Relaxed structures from a DFT study of Al on Si's site at the 30° Shockley partial in Si (Fd-3m)

They can include metastable forms and reference structures, such as a clean host or a free molecule. Learned potentials proposed many of the starting structures, and made any amorphous part.

The defect in the dipole's cell (AlSi575, charge -1), relaxed in r2SCAN:
576
Lattice="20.5541 -18.8822 0.9265 19.5229 18.8822 -0.7957 0 0 15.3992" pbc="T T T"
Si 11.993 9.031 -0.319
Si 27.563 9.839 -0.271
Si 16.501 5.888 -0.151
Si 25.39 6.664 -0.167
Si 25.365 9.015 -0.184
Si 14.234 9.809 -0.203
Si 14.259 12.176 -0.182
Si 21.011 2.74 -0.05
Si 16.55 3.532 -0.085
Si 23.216 3.528 -0.074
Si 23.176 5.881 -0.124
Si 18.727 6.666 -0.122
Si 18.708 9.023 -0.138
Si 20.933 9.805 -0.133
Si 20.94 12.162 -0.105
Si 23.16 12.948 -0.131
Si 16.501 12.953 -0.116
Si 23.194 15.305 -0.066
Si 16.559 15.312 -0.042
Si 18.802 16.106 -0.017
Si 12.379 -0.411 0.14
Si 18.913 -0.399 0.081
Si 14.551 0.389 0.067
Si 21.117 0.386 0.061
Si 12.422 -2.778 0.265
Si 25.759 -2.743 0.254
Si 28.089 -6.658 0.403
Si 10.287 -6.035 0.435
Si 10.283 -3.727 0.435
Si 30.33 -3.442 0.445
Si 8.044 -6.716 0.55
Si 30.324 -5.833 0.503
Si 5.877 -2.772 0.671
Si 32.604 -2.72 0.826
Si 5.952 -0.391 0.849
Si 3.787 0.41 0.941
Si 39.55 -0.408 1.067
Si 37.359 0.396 1.119
Si 4.065 2.765 1.163
Si 6.333 3.531 1.243
Si 32.814 -0.384 1.284
Si 6.377 5.896 1.319
Si 33.133 3.597 1.407
Si 33.131 5.938 1.482
Si 8.626 6.65 1.518
Si 30.945 2.867 1.6
Si 28.704 6.736 1.611
Si 28.68 9.065 1.617
Si 10.876 9.843 1.578
Si 9.185 -0.624 1.716
Si 10.95 2.694 1.68
Si 13.137 5.88 1.68
Si 26.517 5.885 1.743
Si 15.358 9.03 1.737
Si 24.343 2.747 1.844
Si 13.173 3.517 1.762
Si 26.542 3.527 1.806
Si 19.845 5.88 1.811
Si 15.368 6.668 1.759
Si 22.063 6.661 1.802
Si 22.04 9.014 1.788
Si 17.591 9.809 1.784
Si 24.257 9.796 1.752
Si 24.255 12.146 1.775
Si 17.607 12.168 1.812
Si 19.838 12.952 1.829
Si 24.477 0.391 1.942
Si 17.679 2.744 1.863
Si 19.896 3.525 1.868
Si 19.887 15.31 1.901
Si 22.113 16.106 1.883
Si 15.597 -0.4 2.041
Si 22.273 -0.401 1.976
Si 28.832 -0.37 1.953
Si 11.246 0.368 2.037
Si 17.802 0.391 2.004
Si 17.963 -16.116 2.096
Si 20.189 -15.321 2.078
Si 20.238 -12.964 2.15
Si 20.177 -3.536 2.112
Si 15.725 -2.754 2.128
Si 22.394 -2.755 2.118
Si 15.817 -12.16 2.202
Si 22.468 -12.179 2.167
Si 15.822 -9.81 2.229
Si 22.486 -9.82 2.196
Si 18.037 -9.027 2.191
Si 24.718 -9.04 2.243
Si 18.015 -6.674 2.179
Si 24.708 -6.679 2.222
Si 13.57 -5.906 2.242
Si 20.231 -5.891 2.169
Si 13.527 -3.553 2.191
Si 26.903 -3.526 2.221
Si 11.387 -9.067 2.349
Si 26.939 -5.889 2.3
Si 9.169 -2.884 2.327
Si 29.127 -2.697 2.3
Si 30.895 0.627 2.256
Si 29.201 -9.85 2.402
Si 11.375 -6.73 2.37
Si 31.45 -6.657 2.463
Si 6.942 -5.955 2.5
Si 6.96 -3.617 2.546
Si 33.701 -5.907 2.66
Si 33.746 -3.544 2.735
Si 7.256 0.366 2.697
Si 36.013 -2.774 2.816
Si 2.716 -0.406 2.859
Si 0.526 0.398 2.912
Si 36.286 -0.418 3.037
Si 34.12 0.379 3.13
Si 7.478 2.707 3.151
Si 34.189 2.761 3.305
Si 32.026 6.733 3.422
Si 9.748 3.434 3.536
Al 29.792 3.723 3.54
Si 9.753 5.826 3.477
Si 29.789 6.093 3.547
Si 11.993 9.031 3.532
Si 11.988 6.65 3.578
Si 27.585 9.808 3.585
Si 14.317 2.736 3.728
Si 27.608 2.727 3.733
Si 16.496 5.883 3.7
Si 23.187 5.879 3.724
Si 18.723 6.664 3.728
Si 25.4 6.668 3.672
Si 18.708 9.022 3.711
Si 25.372 9.019 3.665
Si 14.232 9.814 3.65
Si 20.933 9.805 3.716
Si 14.253 12.183 3.675
Si 20.946 12.163 3.743
Si 23.169 12.949 3.716
Si 16.496 12.954 3.74
Si 27.664 0.382 3.843
Si 21.028 2.742 3.802
Si 16.543 3.525 3.767
Si 23.237 3.525 3.777
Si 16.547 15.314 3.817
Si 23.215 15.308 3.779
Si 18.788 16.106 3.839
Si 18.958 -0.394 3.92
Si 25.507 -0.427 3.915
Si 14.438 0.386 3.949
Si 21.162 0.389 3.9
Si 21.277 -16.116 3.995
Si 16.875 -15.32 4.045
Si 23.518 -15.321 4.021
Si 19.058 -2.747 4.027
Si 12.226 -0.429 4.047
Si 16.912 -12.962 4.109
Si 23.575 -12.962 4.095
Si 19.132 -12.177 4.084
Si 19.141 -9.82 4.113
Si 21.364 -9.039 4.118
Si 21.344 -6.684 4.103
Si 16.906 -5.886 4.105
Si 23.568 -5.908 4.132
Si 23.515 -3.556 4.066
Si 16.851 -3.536 4.052
Si 12.415 -2.775 4.122
Si 25.73 -2.765 4.108
Si 25.817 -12.187 4.161
Si 12.524 -9.826 4.242
Si 25.843 -9.819 4.183
Si 14.721 -9.016 4.162
Si 14.699 -6.671 4.155
Si 28.083 -9.038 4.299
Si 28.092 -6.659 4.251
Si 10.244 -5.917 4.292
Si 30.33 -5.838 4.349
Si 10.225 -3.556 4.299
Si 30.344 -3.45 4.287
Si 8.045 -6.728 4.407
Si 5.918 -2.791 4.513
Si 6.132 -0.429 4.636
Si 32.632 -2.739 4.656
Si 3.924 0.392 4.744
Si 30.938 0.624 4.725
Si 32.979 -0.412 5.024
Si 39.491 -0.407 4.957
Si 37.298 0.395 5.021
Si 4.085 2.756 5.001
Si 6.347 3.521 5.076
Si 6.386 5.889 5.159
Si 33.136 3.602 5.266
Si 33.134 5.942 5.318
Si 30.957 2.846 5.432
Si 8.631 6.648 5.363
Si 10.875 9.845 5.429
Si 10.922 2.681 5.545
Si 13.127 5.87 5.533
Si 28.699 6.741 5.506
Si 28.68 9.069 5.52
Si 13.158 3.502 5.616
Si 26.523 3.532 5.639
Si 26.51 5.889 5.593
Si 15.362 6.66 5.609
Si 22.065 6.66 5.647
Si 15.357 9.023 5.585
Si 22.04 9.013 5.636
Si 17.591 9.804 5.633
Si 24.256 9.794 5.6
Si 24.251 12.143 5.63
Si 28.984 -0.355 5.685
Si 17.684 2.745 5.709
Si 24.331 2.746 5.725
Si 19.9 3.526 5.716
Si 19.847 5.88 5.659
Si 17.612 12.164 5.659
Si 19.842 12.951 5.676
Si 19.895 15.309 5.743
Si 22.123 16.107 5.723
Si 15.632 -0.4 5.846
Si 17.828 0.392 5.824
Si 24.44 0.389 5.835
Si 20.183 -15.32 5.934
Si 22.246 -0.404 5.858
Si 17.955 -16.117 5.953
Si 20.234 -12.962 6.002
Si 15.819 -12.159 6.049
Si 22.464 -12.175 6.02
Si 22.486 -9.815 6.047
Si 18.036 -9.027 6.044
Si 18.012 -6.674 6.033
Si 20.229 -5.893 6.022
Si 13.533 -3.557 6.041
Si 20.173 -3.538 5.966
Si 15.73 -2.754 5.97
Si 22.388 -2.757 5.972
Si 11.089 0.349 5.987
Si 15.822 -9.809 6.078
Si 24.719 -9.035 6.095
Si 24.714 -6.672 6.072
Si 13.575 -5.909 6.084
Si 26.948 -5.88 6.147
Si 26.917 -3.513 6.064
Si 29.152 -2.685 6.133
Si 11.387 -9.071 6.171
Si 11.379 -6.734 6.172
Si 29.202 -9.851 6.25
Si 31.445 -6.654 6.316
Si 9.143 -2.874 6.305
Si 6.936 -5.958 6.354
Si 6.943 -3.622 6.424
Si 33.692 -5.898 6.52
Si 33.731 -3.53 6.602
Si 35.994 -2.764 6.676
Si 2.779 -0.405 6.656
Si 0.586 0.398 6.721
Si 7.091 0.395 6.65
Si 36.15 -0.399 6.933
Si 9.141 -0.621 6.961
Si 33.943 0.423 7.035
Si 7.45 2.725 7.02
Si 34.18 2.785 7.163
Si 9.746 5.832 7.33
Si 32.028 6.71 7.267
Si 9.733 3.443 7.392
Si 29.861 3.532 7.393
Si 29.828 5.898 7.38
Si 11.985 6.651 7.428
Si 11.993 9.031 7.381
Si 27.562 9.839 7.442
Si 16.501 5.888 7.549
Si 25.388 6.665 7.519
Si 25.363 9.016 7.517
Si 14.234 9.81 7.497
Si 14.259 12.177 7.519
Si 27.85 0.419 7.629
Si 14.33 2.736 7.574
Si 27.662 2.765 7.554
Si 16.55 3.531 7.615
Si 23.214 3.526 7.636
Si 23.175 5.88 7.576
Si 18.727 6.666 7.577
Si 18.708 9.023 7.562
Si 20.933 9.804 7.566
Si 20.94 12.161 7.594
Si 23.16 12.948 7.568
Si 16.502 12.953 7.584
Si 23.194 15.304 7.634
Si 25.637 -0.395 7.732
Si 21.009 2.739 7.66
Si 16.559 15.313 7.657
Si 18.802 16.106 7.682
Si 21.292 -16.116 7.838
Si 12.379 -0.411 7.84
Si 18.913 -0.4 7.783
Si 14.551 0.389 7.767
Si 21.116 0.385 7.763
Si 16.877 -15.32 7.906
Si 23.531 -15.323 7.861
Si 23.582 -12.964 7.938
Si 19.131 -12.175 7.936
Si 16.839 -3.539 7.905
Si 23.532 -3.536 7.914
Si 19.047 -2.753 7.879
Si 16.91 -12.961 7.96
Si 25.824 -12.192 8.005
Si 19.146 -9.817 7.964
Si 25.846 -9.823 8.03
Si 14.705 -9.036 8.013
Si 21.369 -9.033 7.969
Si 14.681 -6.686 8.008
Si 21.355 -6.675 7.953
Si 16.891 -5.893 7.957
Si 23.581 -5.893 7.98
Si 12.422 -2.779 7.965
Si 25.758 -2.745 7.952
Si 12.491 -9.824 8.092
Si 28.084 -9.039 8.148
Si 28.089 -6.658 8.102
Si 10.287 -6.035 8.134
Si 10.283 -3.727 8.136
Si 30.327 -3.44 8.141
Si 30.324 -5.832 8.203
Si 8.044 -6.716 8.261
Si 5.878 -2.772 8.37
Si 32.599 -2.712 8.526
Si 5.952 -0.391 8.548
Si 3.788 0.41 8.64
Si 39.553 -0.408 8.766
Si 37.362 0.398 8.817
Si 4.068 2.765 8.861
Si 6.335 3.532 8.941
Si 32.821 -0.369 8.977
Si 6.378 5.896 9.018
Si 33.117 3.605 9.126
Si 33.132 5.944 9.175
Si 8.627 6.65 9.217
Si 28.704 6.716 9.303
Si 28.686 9.055 9.33
Si 10.877 9.844 9.278
Si 9.185 -0.624 9.416
Si 10.949 2.694 9.379
Si 30.903 2.88 9.364
Si 13.136 5.88 9.379
Si 26.508 5.894 9.436
Si 15.358 9.029 9.436
Si 13.172 3.517 9.461
Si 26.552 3.54 9.487
Si 19.844 5.88 9.512
Si 15.368 6.668 9.458
Si 22.062 6.662 9.501
Si 22.039 9.015 9.488
Si 17.591 9.809 9.483
Si 24.255 9.797 9.451
Si 24.254 12.147 9.476
Si 17.607 12.169 9.511
Si 19.838 12.952 9.528
Si 28.83 -0.373 9.642
Si 24.48 0.391 9.64
Si 17.675 2.743 9.565
Si 24.351 2.745 9.554
Si 19.891 3.525 9.572
Si 19.888 15.31 9.6
Si 22.113 16.106 9.583
Si 15.595 -0.401 9.742
Si 22.274 -0.4 9.678
Si 11.245 0.368 9.736
Si 17.8 0.39 9.704
Si 17.978 -16.116 9.799
Si 20.2 -15.32 9.781
Si 20.242 -12.962 9.849
Si 20.178 -3.536 9.813
Si 15.724 -2.755 9.828
Si 22.396 -2.753 9.818
Si 15.821 -12.16 9.902
Si 22.471 -12.177 9.866
Si 15.821 -9.811 9.927
Si 22.488 -9.818 9.896
Si 18.036 -9.028 9.891
Si 24.72 -9.038 9.943
Si 18.015 -6.674 9.879
Si 24.71 -6.676 9.922
Si 13.569 -5.908 9.941
Si 20.232 -5.89 9.869
Si 13.526 -3.555 9.892
Si 26.904 -3.523 9.919
Si 11.387 -9.068 10.046
Si 26.941 -5.887 10
Si 9.169 -2.883 10.027
Si 29.128 -2.7 9.999
Si 30.891 0.618 9.964
Si 29.202 -9.849 10.101
Si 11.374 -6.73 10.07
Si 31.451 -6.656 10.161
Si 6.94 -5.949 10.203
Si 6.959 -3.612 10.248
Si 33.7 -5.902 10.36
Si 33.743 -3.536 10.434
Si 7.256 0.368 10.396
Si 36.013 -2.772 10.515
Si 2.718 -0.406 10.559
Si 0.528 0.399 10.611
Si 36.29 -0.417 10.736
Si 34.125 0.385 10.828
Si 7.478 2.708 10.85
Si 34.202 2.767 11.003
Si 32.028 6.713 11.122
Si 9.748 3.435 11.236
Si 29.795 3.722 11.244
Si 9.754 5.826 11.176
Si 29.785 6.03 11.244
Si 11.993 9.032 11.231
Si 11.989 6.65 11.277
Si 14.232 9.814 11.348
Si 27.583 9.81 11.284
Si 14.314 2.736 11.428
Si 27.655 2.773 11.418
Si 16.494 5.883 11.4
Si 23.185 5.881 11.424
Si 18.721 6.665 11.427
Si 25.397 6.67 11.372
Si 18.706 9.022 11.41
Si 25.369 9.021 11.365
Si 20.931 9.806 11.415
Si 14.253 12.183 11.372
Si 20.945 12.164 11.442
Si 23.167 12.95 11.416
Si 16.496 12.955 11.439
Si 27.701 0.405 11.542
Si 21.027 2.742 11.502
Si 16.538 3.525 11.467
Si 23.237 3.526 11.478
Si 16.548 15.315 11.516
Si 23.215 15.309 11.479
Si 18.788 16.106 11.538
Si 18.956 -0.396 11.62
Si 25.527 -0.395 11.615
Si 14.437 0.386 11.648
Si 21.161 0.388 11.6
Si 21.288 -16.116 11.695
Si 16.888 -15.315 11.742
Si 23.526 -15.32 11.72
Si 19.056 -2.75 11.727
Si 12.224 -0.43 11.746
Si 16.918 -12.959 11.809
Si 23.578 -12.961 11.794
Si 19.138 -12.173 11.783
Si 19.145 -9.816 11.813
Si 21.369 -9.033 11.817
Si 21.351 -6.676 11.803
Si 16.901 -5.893 11.804
Si 23.576 -5.896 11.831
Si 16.848 -3.541 11.752
Si 23.527 -3.539 11.766
Si 12.414 -2.776 11.822
Si 25.747 -2.743 11.807
Si 25.82 -12.185 11.86
Si 12.507 -9.837 11.943
Si 25.845 -9.818 11.882
Si 14.712 -9.032 11.863
Si 14.692 -6.682 11.855
Si 28.085 -9.037 11.999
Si 28.093 -6.657 11.951
Si 10.244 -5.916 11.992
Si 30.332 -5.836 12.049
Si 10.224 -3.555 11.999
Si 30.345 -3.448 11.987
Si 8.044 -6.725 12.107
Si 5.916 -2.785 12.212
Si 6.131 -0.425 12.336
Si 32.63 -2.73 12.357
Si 3.924 0.394 12.444
Si 30.936 0.614 12.416
Si 32.988 -0.399 12.728
Si 39.493 -0.407 12.656
Si 37.301 0.396 12.721
Si 4.086 2.757 12.703
Si 6.348 3.521 12.777
Si 6.386 5.89 12.859
Si 33.136 3.609 12.951
Si 33.139 5.947 13.024
Si 30.93 2.868 13.063
Si 8.632 6.648 13.063
Si 10.876 9.844 13.129
Si 10.921 2.681 13.245
Si 13.127 5.87 13.233
Si 28.701 6.721 13.213
Si 28.686 9.059 13.206
Si 13.157 3.502 13.316
Si 26.547 3.544 13.349
Si 26.503 5.897 13.298
Si 15.361 6.66 13.308
Si 22.064 6.662 13.347
Si 15.356 9.024 13.284
Si 22.038 9.015 13.335
Si 17.59 9.804 13.332
Si 24.254 9.794 13.301
Si 24.25 12.144 13.329
Si 28.989 -0.353 13.398
Si 17.68 2.744 13.407
Si 24.346 2.747 13.414
Si 19.894 3.526 13.412
Si 19.846 5.881 13.357
Si 17.611 12.164 13.358
Si 19.841 12.951 13.375
Si 19.894 15.309 13.443
Si 22.123 16.107 13.423
Si 15.63 -0.402 13.545
Si 17.826 0.392 13.524
Si 24.446 0.392 13.537
Si 17.968 -16.116 13.647
Si 20.192 -15.319 13.63
Si 22.249 -0.401 13.557
Si 20.238 -12.96 13.702
Si 15.826 -12.158 13.748
Si 22.467 -12.172 13.719
Si 22.488 -9.813 13.746
Si 18.037 -9.027 13.743
Si 18.013 -6.674 13.732
Si 20.23 -5.891 13.722
Si 13.533 -3.558 13.74
Si 20.175 -3.537 13.665
Si 15.729 -2.756 13.669
Si 22.391 -2.754 13.672
Si 11.088 0.349 13.686
Si 15.822 -9.809 13.779
Si 24.722 -9.032 13.795
Si 24.716 -6.668 13.771
Si 13.574 -5.91 13.784
Si 26.951 -5.876 13.847
Si 26.92 -3.508 13.765
Si 29.156 -2.686 13.836
Si 11.387 -9.07 13.874
Si 11.378 -6.734 13.871
Si 29.203 -9.851 13.95
Si 31.446 -6.655 14.016
Si 9.143 -2.873 14.005
Si 6.933 -5.952 14.05
Si 6.941 -3.617 14.122
Si 33.693 -5.899 14.217
Si 33.732 -3.532 14.3
Si 35.995 -2.765 14.375
Si 2.778 -0.405 14.356
Si 0.585 0.398 14.421
Si 7.091 0.396 14.351
Si 36.152 -0.4 14.632
Si 9.141 -0.62 14.661
Si 33.945 0.419 14.746
Si 7.449 2.726 14.721
Si 34.183 2.781 14.853
Si 9.746 5.831 15.031
Si 32.029 6.71 14.974
Si 9.733 3.443 15.092
Si 29.866 3.532 15.067
Si 29.83 5.897 15.093
Si 11.985 6.651 15.128
Si 27.853 0.422 15.34
Si 14.33 2.737 15.274
Si 27.668 2.768 15.27
Si 25.64 -0.393 15.435
Si 21.291 -16.115 15.539
Si 16.878 -15.32 15.587
Si 23.531 -15.323 15.561
Si 23.582 -12.963 15.638
Si 19.131 -12.175 15.635
Si 16.839 -3.539 15.603
Si 23.533 -3.535 15.614
Si 19.047 -2.752 15.578
Si 16.91 -12.961 15.661
Si 25.824 -12.192 15.704
Si 19.146 -9.817 15.663
Si 25.846 -9.823 15.729
Si 14.705 -9.036 15.714
Si 21.37 -9.032 15.668
Si 14.681 -6.686 15.707
Si 21.355 -6.675 15.652
Si 16.891 -5.893 15.656
Si 23.581 -5.892 15.68
Si 12.492 -9.824 15.795
Si 28.084 -9.039 15.847
